Relaxed structures from a DFT study of Li vacancy in Al3Li (Pm-3m)

They can include metastable forms and reference structures, such as a clean host or a free molecule. Learned potentials proposed many of the starting structures, and made any amorphous part.

A periodic cell (Al81Li26), relaxed in r2SCAN:
107
Lattice="12.0029 0 0 0 12.0029 0 0 0 12.0029" pbc="T T T"
Li 3.992 0 -0.001
Li 8.01 0 -0.001
Al 1.971 1.971 -0.001
Al 6.001 1.999 -0.001
Al 10.031 1.971 -0.001
Li 0 3.993 -0.001
Li 3.992 3.992 -0.001
Li 8.01 3.992 -0.001
Al 1.998 6.001 -0.001
Al 6.001 6.001 -0.001
Al 10.004 6.001 -0.001
Li -0.001 8.009 -0.001
Li 3.992 8.01 -0.001
Li 8.01 8.01 -0.001
Al 1.971 10.031 -0.001
Al 6.001 10.004 -0.001
Al 10.031 10.031 -0.001
Al 1.971 -0.001 1.97
Al 6.001 0 1.998
Al 10.032 0 1.97
Al 0 1.971 1.97
Al 3.995 1.996 1.995
Al 8.007 1.996 1.995
Al 1.996 3.995 1.995
Al 6.001 3.998 1.998
Al 10.006 3.995 1.995
Al -0.001 6.001 1.998
Al 3.998 6.001 1.998
Al 8.004 6.001 1.998
Al 1.996 8.007 1.996
Al 6.001 8.005 1.998
Al 10.006 8.007 1.995
Al 0 10.031 1.97
Al 3.995 10.006 1.996
Al 8.007 10.007 1.995
Li 0 0 3.992
Li 3.992 0 3.992
Li 8.01 0 3.992
Al 1.996 1.996 3.995
Al 6.001 1.998 3.997
Al 10.006 1.996 3.995
Li 0 3.993 3.992
Li 3.999 3.999 3.998
Li 8.003 3.999 3.998
Al 1.998 6.001 3.997
Al 6.001 6.001 3.996
Al 10.004 6.001 3.997
Li -0.001 8.01 3.992
Li 3.999 8.004 3.998
Li 8.003 8.004 3.998
Al 1.996 10.006 3.995
Al 6.001 10.004 3.997
Al 10.006 10.006 3.995
Al 1.999 0 6.001
Al 6.001 0 6
Al 10.004 0 6.001
Al 0 1.999 6.001
Al 3.998 1.998 6
Al 8.004 1.998 6
Al 1.998 3.998 6
Al 6.001 3.997 6
Al 10.004 3.998 6
Al 0 6.001 6.001
Al 3.997 6.001 6
Al 8.005 6.001 6
Al 1.998 8.005 6.001
Al 6.001 8.006 6
Al 10.004 8.005 6.001
Al -0.001 10.004 6.001
Al 3.998 10.004 6.001
Al 8.004 10.004 6
Li -0.001 -0.001 8.009
Li 3.992 0 8.009
Li 8.01 0 8.009
Al 1.996 1.996 8.006
Al 6.001 1.998 8.004
Al 10.006 1.996 8.006
Li 0 3.992 8.009
Li 3.999 3.999 8.003
Li 8.003 3.999 8.003
Al 1.998 6.001 8.004
Al 6.001 6.001 8.005
Al 10.004 6.001 8.004
Li -0.001 8.01 8.009
Li 3.999 8.004 8.003
Li 8.003 8.004 8.003
Al 1.996 10.006 8.006
Al 6.001 10.004 8.004
Al 10.006 10.007 8.007
Al 1.971 -0.001 10.031
Al 6.001 0 10.003
Al 10.031 0 10.031
Al -0.001 1.971 10.031
Al 3.995 1.996 10.006
Al 8.007 1.996 10.006
Al 1.996 3.995 10.006
Al 6.001 3.998 10.003
Al 10.006 3.995 10.006
Al 0 6.001 10.003
Al 3.998 6.001 10.003
Al 8.004 6.001 10.003
Al 1.996 8.007 10.006
Al 6.001 8.005 10.003
Al 10.006 8.007 10.006
Al 0 10.031 10.031
Al 3.995 10.006 10.006
Al 8.007 10.006 10.006

A periodic cell (Al81Li26), relaxed in r2SCAN:
107
Lattice="12.0029 0 0 0 12.0029 0 0 0 12.0029" pbc="T T T"
Al 0.071 0.07 -0.001
Al 10.018 2.001 -0.001
Li 3.949 3.949 -0.001
Al 1.994 0.019 2.019
Al 5.997 0.001 1.997
Al 10.003 0.002 1.997
Al 0.019 1.995 2.019
Al 4 2.006 2.037
Al 7.996 2.004 2.002
Al 2.006 4 2.037
Al 5.996 4.004 2.002
Al 10.005 4 1.999
Al 0.001 5.997 1.997
Al 4.005 5.995 2.002
Al 7.998 5.996 1.994
Al 2.004 7.996 2.002
Al 5.996 7.998 1.994
Al 10.007 8.002 1.991
Al 0.001 10.003 1.996
Al 3.999 10.005 1.999
Al 8.002 10.007 1.991
Li -0.001 -0.001 4.017
Li 4.003 0.001 4.009
Li 7.998 0.01 3.999
Al 2.001 2.001 4.018
Al 5.989 2.006 3.995
Al 10.015 2.002 3.99
Li 0.001 4.003 4.009
Li 4.004 4.004 4.013
Li 8.001 3.996 3.998
Al 2.006 5.989 3.995
Al 5.997 5.997 4
Al 10.006 5.994 3.996
Li 0.01 7.998 3.999
Li 3.996 8.001 3.998
Li 7.999 7.999 3.995
Al 2.002 10.014 3.99
Al 5.994 10.006 3.996
Al 10.003 10.003 3.998
Al 5.998 0.004 6
Al 10.005 0.004 6
Al 4.006 2.001 6
Al 7.998 2.004 6
Al 11.996 1.998 6
Al 2.002 4.006 6
Al 6 4.001 6
Al 10.001 3.998 6
Al 0.004 5.998 6
Al 4.001 6 6
Al 7.996 5.993 6
Al 2.004 7.998 6
Al 5.993 7.996 6
Al 10.011 8 6
Al 0.004 10.005 6
Al 3.998 10.001 6
Al 8 10.011 6
Al 1.998 11.996 6
Li 4.003 0.001 7.992
Li 7.998 0.01 8.001
Al 2.001 2.001 7.983
Al 5.989 2.005 8.005
Al 10.015 2.002 8.011
Li 0.001 4.003 7.992
Li 4.004 4.004 7.987
Li 8.001 3.996 8.002
Al 2.006 5.989 8.005
Al 5.997 5.997 8
Al 10.006 5.994 8.004
Li 0.01 7.998 8.001
Li 3.996 8.001 8.002
Li 7.999 7.999 8.005
Al 2.002 10.015 8.011
Al 5.994 10.006 8.004
Al 10.003 10.003 8.002
Li 12.002 12.002 7.984
Al 1.994 0.018 9.982
Al 5.996 0.001 10.003
Al 10.003 0.001 10.004
Al 0.019 1.994 9.982
Al 4.001 2.006 9.963
Al 7.996 2.004 9.998
Al 2.006 4 9.963
Al 5.996 4.004 9.998
Al 10.005 3.999 10.001
Al 0.001 5.996 10.003
Al 4.004 5.995 9.998
Al 7.998 5.996 10.006
Al 2.004 7.996 9.998
Al 5.996 7.998 10.006
Al 10.007 8.002 10.009
Al 0.001 10.003 10.004
Al 3.999 10.005 10.001
Al 8.002 10.007 10.009
Li 3.966 0.05 12.002
Li 7.989 0.013 12.002
Al 5.975 2.003 12.002
Li 0.049 3.966 12.002
Li 7.994 3.994 12.002
Al 2.003 5.975 12.002
Al 5.992 5.992 12.002
Al 10.012 5.993 12.002
Li 0.013 7.989 12.002
Li 3.994 7.994 12.002
Li 7.998 7.998 12.001
Al 2.001 10.017 12.002
Al 5.993 10.012 12.002
Al 10.02 10.02 12.002

A periodic cell (Al81Li26), relaxed in r2SCAN:
107
Lattice="12.0029 0 0 0 12.0029 0 0 0 12.0029" pbc="T T T"
Al 1.992 0.018 2.012
Al 6 0.003 1.996
Al 10.002 0.008 1.995
Al 0.001 2.023 2.005
Al 3.994 2.013 2.023
Al 8.003 2.008 2.001
Al 1.986 4.008 2.019
Al 6.001 4.004 2.003
Al 10.027 4.001 1.979
Al -0.001 5.968 1.972
Al 4 5.997 2
Al 8.003 5.994 1.992
Al 1.999 7.988 1.998
Al 5.998 7.995 1.994
Al 10.008 7.996 1.989
Al 0.004 10.002 1.994
Al 3.997 9.999 2
Al 8.005 10.003 1.992
Li 0.001 0.006 4.008
Li 3.999 0.004 4.005
Li 7.998 0.008 3.998
Al 1.999 2.004 4.016
Al 5.992 2.006 3.995
Al 10.008 2.007 3.994
Li 0 4.004 4.007
Li 3.999 4.004 4.008
Li 8.005 4 3.992
Al 2.002 5.99 3.994
Al 5.998 5.997 3.999
Al 10.008 5.993 3.993
Li 0.007 7.991 3.99
Li 3.997 7.998 3.997
Li 8.001 7.998 3.996
Al 2.002 10.007 3.992
Al 5.995 10.005 3.992
Al 10.005 10.003 3.993
Al 5.998 0.005 5.999
Al 10.007 0.005 6
Al 4.006 2.003 5.999
Al 8.001 2.005 6
Al 11.997 1.998 6
Al 2.002 4.006 5.999
Al 6 4.003 5.999
Al 10 4.001 6
Al 0.005 5.999 6
Al 4 5.999 5.999
Al 7.998 5.994 5.999
Al 2.003 7.998 5.999
Al 5.995 7.993 5.999
Al 10.01 7.998 6
Al 0.002 10.004 6
Al 3.997 10 5.999
Al 8.005 10.008 5.999
Al 1.997 11.995 5.999
Li 0 0.006 7.991
Li 3.999 0.004 7.994
Li 7.998 0.008 8.001
Al 1.999 2.004 7.983
Al 5.992 2.006 8.004
Al 10.008 2.007 8.006
Li 0 4.004 7.992
Li 3.999 4.004 7.991
Li 8.006 3.999 8.007
Al 2.002 5.99 8.005
Al 5.998 5.997 8
Al 10.008 5.992 8.006
Li 0.007 7.991 8.008
Li 3.997 7.998 8.001
Li 8.001 7.998 8.003
Al 2.002 10.007 8.007
Al 5.995 10.005 8.006
Al 10.005 10.003 8.007
Al 1.992 0.017 9.987
Al 6 0.003 10.003
Al 10.002 0.008 10.004
Al 0.001 2.022 9.994
Al 3.994 2.012 9.975
Al 8.003 2.008 9.998
Al 1.985 4.008 9.98
Al 6.001 4.004 9.996
Al 10.028 4.001 10.021
Al -0.001 5.968 10.027
Al 4 5.997 9.998
Al 8.004 5.994 10.006
Al 1.999 7.988 10.001
Al 5.998 7.995 10.004
Al 10.008 7.995 10.009
Al 0.004 10.002 10.006
Al 3.997 9.999 9.999
Al 8.005 10.003 10.007
Al 0.025 0.043 12.002
Li 3.999 0.013 12.001
Li 7.998 0.017 12.001
Al 5.987 2.004 12.001
Al 10.042 2.038 12.001
Li 1.958 2.058 12.001
Li 3.993 3.998 12.001
Li 8.004 3.998 12.001
Al 1.965 5.936 12.001
Al 6.002 6 12.001
Al 10.035 5.968 12.001
Li 0.009 7.977 12.001
Li 3.986 7.982 12.001
Li 8.007 7.989 12.001
Al 2.001 10.007 12.001
Al 6 10.003 12.001
Al 10.009 10.007 12.001

A periodic cell (Al81Li26), relaxed in r2SCAN:
107
Lattice="12.0029 0 0 0 12.0029 0 0 0 12.0029" pbc="T T T"
Al 2.002 0.003 2.019
Al 10 0.015 2.019
Al 4.008 2.001 2.03
Al 7.996 2 2.041
Al 11.982 2 2.008
Al 2.002 3.999 2.019
Al 6.005 4.003 2.001
Al 10 3.987 2.019
Al 0.001 6.008 1.997
Al 4.005 5.997 1.994
Al 8 5.994 1.994
Al 2 8.002 1.993
Al 6.004 8.002 1.991
Al 10 8.002 1.995
Al 0.001 9.997 1.997
Al 4.005 10.007 1.995
Al 8 10.011 1.994
Al 6.005 12.002 2.002
Li 0 0.001 4.019
Li 4.004 0.007 4.01
Li 7.997 0.004 4.01
Al 1.98 2.001 3.996
Al 6.004 2.001 3.995
Al 10.011 2.001 4.006
Li 0 4.001 4.019
Li 4.005 3.994 4.01
Li 7.997 3.997 4.009
Al 2.004 5.994 3.998
Al 6.003 5.995 3.996
Al 10.001 5.989 3.992
Li 4.002 8.002 3.995
Li 8.006 8.002 3.995
Li 12 8.002 4
Al 2.004 10.01 3.998
Al 6.003 10.009 3.997
Al 10 10.016 3.992
Al 1.997 0.004 5.999
Al 6.002 0.004 5.999
Al 10.005 0.001 6
Al 0 2.001 6
Al 4.005 2.001 5.999
Al 7.999 2.001 5.999
Al 1.997 3.998 5.999
Al 6.002 3.998 5.999
Al 10.005 4 5.999
Al 4.008 5.995 5.999
Al 7.998 5.996 5.999
Al 12.001 5.993 5.999
Al 1.993 8.002 5.999
Al 6.005 8.002 5.999
Al 10.008 8.002 5.999
Al 4.008 10.01 5.999
Al 7.998 10.008 5.999
Al 12.002 10.011 5.999
Li 0 0.001 7.98
Li 4.005 0.007 7.989
Li 7.997 0.004 7.989
Al 1.98 2.001 8.004
Al 6.004 2.001 8.003
Al 10.012 2 7.994
Li 0 4 7.98
Li 4.004 3.994 7.989
Li 7.997 3.997 7.989
Al 2.003 5.994 8.001
Al 6.004 5.995 8.001
Al 10 5.988 8.006
Li 4.002 8.002 8.003
Li 8.006 8.002 8.002
Li 12 8.002 7.998
Al 2.003 10.01 8.001
Al 6.003 10.009 8.001
Al 10.001 10.016 8.006
Al 2.002 0.002 9.98
Al 10 0.014 9.98
Al 4.008 2.001 9.968
Al 7.995 2.001 9.957
Al 11.981 2 9.993
Al 2.002 3.999 9.98
Al 6.005 4.003 9.996
Al 10 3.987 9.98
Al 0 6.007 10.002
Al 4.005 5.997 10.003
Al 8 5.994 10.004
Al 2 8.002 10.006
Al 6.004 8.002 10.007
Al 9.999 8.002 10.003
Al 0.001 9.996 10.002
Al 4.005 10.007 10.003
Al 8 10.01 10.004
Al 6.005 12.001 9.996
Li 4.012 0.017 12.001
Al 11.96 0.046 12.002
Li 8.031 0.055 12.001
Li 1.97 2.001 12.001
Al 6.011 2.001 12.001
Li 8.031 3.947 12.001
Li 4.012 3.985 12
Al 11.96 3.954 12.001
Al 1.991 5.983 12.001
Al 6.009 5.993 12
Al 10 5.988 12
Li 4.005 8.002 12
Li 8 8.002 12
Li 11.999 8.002 12
Al 1.992 10.021 12.001
Al 6.008 10.011 12
Al 10 10.017 12

A periodic cell (Al81Li26), relaxed in r2SCAN:
107
Lattice="12.0029 0 0 0 12.0029 0 0 0 12.0029" pbc="T T T"
Al 0.007 0.011 0.045
Al 10.029 2.001 0.035
Al 0.007 3.992 0.044
Al 6.003 5.994 0.002
Al 10.004 6.004 0
Li 0.005 8.002 0.006
Li 4.012 8.002 0.005
Li 7.994 8.003 0.003
Al 6.003 10.01 0.002
Al 10.004 10.001 0
Li 1.972 2.001 0.05
Al 9.991 0.015 1.997
Al 4.004 2.001 2.018
Al 7.988 2.001 1.995
Al 2.028 4.024 2.02
Al 5.999 4.006 1.997
Al 9.992 3.987 1.997
Al -0.001 6.008 2.007
Al 4.003 5.995 2.006
Al 8.009 5.987 2
Al 2.011 8.002 2.011
Al 6.004 8.002 2.001
Al 9.996 8.003 2.001
Al -0.001 9.996 2.007
Al 4.003 10.01 2.006
Al 8.008 10.019 2
Al 2.028 11.981 2.02
Al 5.999 11.999 1.998
Li 4.015 0 4.013
Li 7.989 0.006 4
Li 12.001 0.043 3.965
Al 2.026 2.001 3.999
Al 5.99 2.001 4.001
Al 9.973 2.001 3.997
Li 4.016 4.002 4.013
Li 7.989 3.996 4
Li 12.002 3.96 3.966
Al 2.006 5.995 4.002
Al 6.002 5.999 4
Al 10.003 5.996 3.999
Li 0.006 8.002 4.006
Li 4.001 8.003 3.998
Li 8.002 8.003 3.995
Al 2.006 10.009 4.002
Al 6.002 10.006 4
Al 10.003 10.009 3.999
Al 5.998 0.009 5.995
Al 10.001 0.003 5.995
Al 4.003 2.001 5.985
Al 8.009 2.001 5.981
Al 11.996 2.001 5.966
Al 1.999 4.006 5.991
Al 5.998 3.993 5.996
Al 10.001 4 5.995
Al 0.003 5.989 5.993
Al 4.002 5.998 5.997
Al 8 5.993 5.994
Al 2 8.002 5.999
Al 5.999 8.003 5.994
Al 10.01 8.003 5.993
Al 0.003 10.017 5.993
Al 4.002 10.007 5.997
Al 8 10.012 5.994
Al 1.999 11.999 5.991
Li 0.001 0.014 7.981
Li 4 0.008 7.988
Li 7.997 0.012 7.995
Al 1.996 2.001 7.978
Al 5.986 2.001 8.003
Al 9.998 2.001 7.993
Li 0.001 3.988 7.981
Li 4 3.994 7.988
Li 7.997 3.99 7.995
Al 2 5.99 8
Al 5.998 5.992 7.994
Al 10.007 5.992 7.998
Li 0.002 8.002 7.992
Li 3.998 8.002 7.996
Li 8.01 8.002 8.002
Al 2 10.015 8
Al 5.997 10.013 7.994
Al 10.007 10.013 7.998
Al 1.996 0.01 9.994
Al 6.001 0.004 9.997
Al 9.996 0.01 9.994
Al 0.013 2.001 10.018
Al 3.994 2.001 9.986
Al 8.009 2.001 10.006
Al 1.997 3.992 9.993
Al 6.001 3.998 9.997
Al 9.996 3.991 9.993
Al 0.004 5.993 10.012
Al 4 5.999 9.997
Al 8.001 5.995 10.002
Al 1.999 8.002 9.993
Al 5.999 8.002 10.007
Al 10.012 8.003 10.009
Al 0.004 10.012 10.012
Al 4 10.006 9.998
Al 8 10.01 10.002
Li 4.005 0.004 11.999
Li 7.985 0.009 12
Al 5.981 2.001 11.992
Li 4.005 3.997 12
Li 7.985 3.993 11.999
Al 2.008 6.013 11.998
Al 2.008 9.992 11.998
